Relaxed structures: BaSnO3/LaLuO3 on Ba0.5Sr0.5ZrO3(001)

Each layer is strained to the substrate's lattice, and an alloy is one ordered cell. In a superlattice, the layers' middles were held while the interfaces relaxed.

Bulk BaSnO3, strained in its (001) plane, started from a⁻a⁻c⁻ tilts (BaSnO3), relaxed in r2SCAN:
{"group": "Imma", "cell": {"a": 5.88, "b": 8.23, "c": 5.88}, "sites": [["Ba", "4e", 0, 0.25, 0.0001], ["O", "4e", 0, 0.25, 0.4994], ["O", "8g", 0.25, 0.0003, 0.75], ["Sn", "4b", 0, 0, 0.5]]}

A superlattice of the two layers (11 Ba, 13 La, 13 Lu, 72 O and 11 Sn atoms), relaxed in r2SCAN:
120
Lattice="5.88 0 0 0 5.88 0 0 0 49.9731" pbc="T T T"
O 4.164 1.15 0.112
O 4.731 4.166 0.098
O 0.198 0.021 2.024
O 2.781 2.946 2.106
Ba 5.874 2.898 2.108
Ba 2.951 5.85 2.117
O 4.432 1.466 4.057
Sn 2.927 2.928 4.123
O 4.407 4.416 4.055
Sn 0.019 5.867 4.111
O 1.495 1.427 4.207
O 1.441 4.378 4.204
O 2.993 2.937 6.175
Ba 5.876 2.933 6.177
Ba 2.947 5.872 6.179
O 5.83 5.875 6.18
Sn 0 0 8.23
O 1.47 1.47 8.229
O 4.41 1.47 8.23
Sn 2.94 2.94 8.23
O 1.47 4.41 8.229
O 4.41 4.41 8.23
O 0 0 10.287
Ba 2.94 0 10.287
Ba 0 2.94 10.287
O 2.94 2.94 10.287
Sn 0 0 12.344
O 1.47 1.47 12.345
O 4.41 1.47 12.344
Sn 2.94 2.94 12.344
O 1.47 4.41 12.345
O 4.41 4.41 12.344
O 0 0 14.402
Ba 2.94 0 14.402
Ba 0 2.94 14.402
O 2.94 2.94 14.402
O 1.454 1.481 16.44
O 1.472 4.417 16.401
O 4.402 1.468 16.517
Sn 2.924 2.945 16.458
O 4.412 4.402 16.494
Sn 0.005 5.877 16.459
Ba 2.931 0.006 18.51
Ba 5.869 2.948 18.495
O 2.797 2.979 18.521
O 0.114 5.823 18.52
O 4.442 1.509 20.361
O 4.32 4.487 20.519
Sn 5.858 0.011 20.577
Sn 2.949 2.948 20.574
O 1.533 1.39 20.715
O 1.484 4.436 20.782
O 5.482 0.043 22.579
La 3.02 0.155 22.603
O 3.159 2.68 22.571
Ba 0.001 2.997 22.636
O 1.96 4.87 24.231
O 1.059 1.888 24.601
Lu 2.9 2.934 24.771
Lu 0.089 5.856 24.768
O 4.069 1.105 25.035
O 4.732 4.099 25.222
La 5.861 2.677 26.804
La 3.061 5.632 26.769
O 0.701 0.208 26.857
O 2.286 3.267 26.852
O 4.137 1.187 28.322
O 4.726 4.117 28.383
Lu 0.007 -0.001 28.939
Lu 2.974 2.955 28.942
O 1.192 1.775 29.472
O 1.767 4.701 29.521
La 2.859 0.262 31.045
O 3.657 2.656 31.045
La 0.1 3.206 31.029
O 5.176 5.605 31.046
O 1.16 1.784 32.608
O 1.78 4.724 32.608
Lu 0 0 33.147
Lu 2.94 2.94 33.147
O 4.1 1.156 33.687
O 4.72 4.096 33.687
O 0.698 0.279 35.251
La 5.803 2.678 35.251
O 2.242 3.219 35.251
La 3.017 5.618 35.251
O 4.1 1.156 36.814
O 4.72 4.096 36.814
Lu 0 0 37.354
Lu 2.94 2.94 37.354
O 1.16 1.784 37.894
O 1.78 4.724 37.894
La 2.863 0.262 39.457
O 3.638 2.661 39.457
La 0.077 3.202 39.457
O 5.182 5.601 39.457
O 1.163 1.787 41.018
O 1.773 4.727 41.016
Lu 0.001 0.009 41.555
Lu 2.935 2.949 41.555
O 4.113 1.181 42.114
O 4.701 4.123 42.123
O 2.224 3.236 43.649
O 0.712 0.298 43.654
La 5.785 2.687 43.667
La 3.027 5.63 43.666
O 4.104 1.163 45.234
O 4.738 4.093 45.274
Lu 0.033 0.009 45.743
Lu 2.906 2.95 45.74
O 1.137 1.814 46.312
O 1.824 4.771 46.288
O 3.546 2.699 47.815
La 2.884 0.267 47.891
La 5.874 3.177 47.889
O 5.287 5.686 47.85
O 1.187 1.633 49.514
O 1.612 4.682 49.509
Sn 5.82 0.007 49.894
Lu 2.973 2.968 49.93
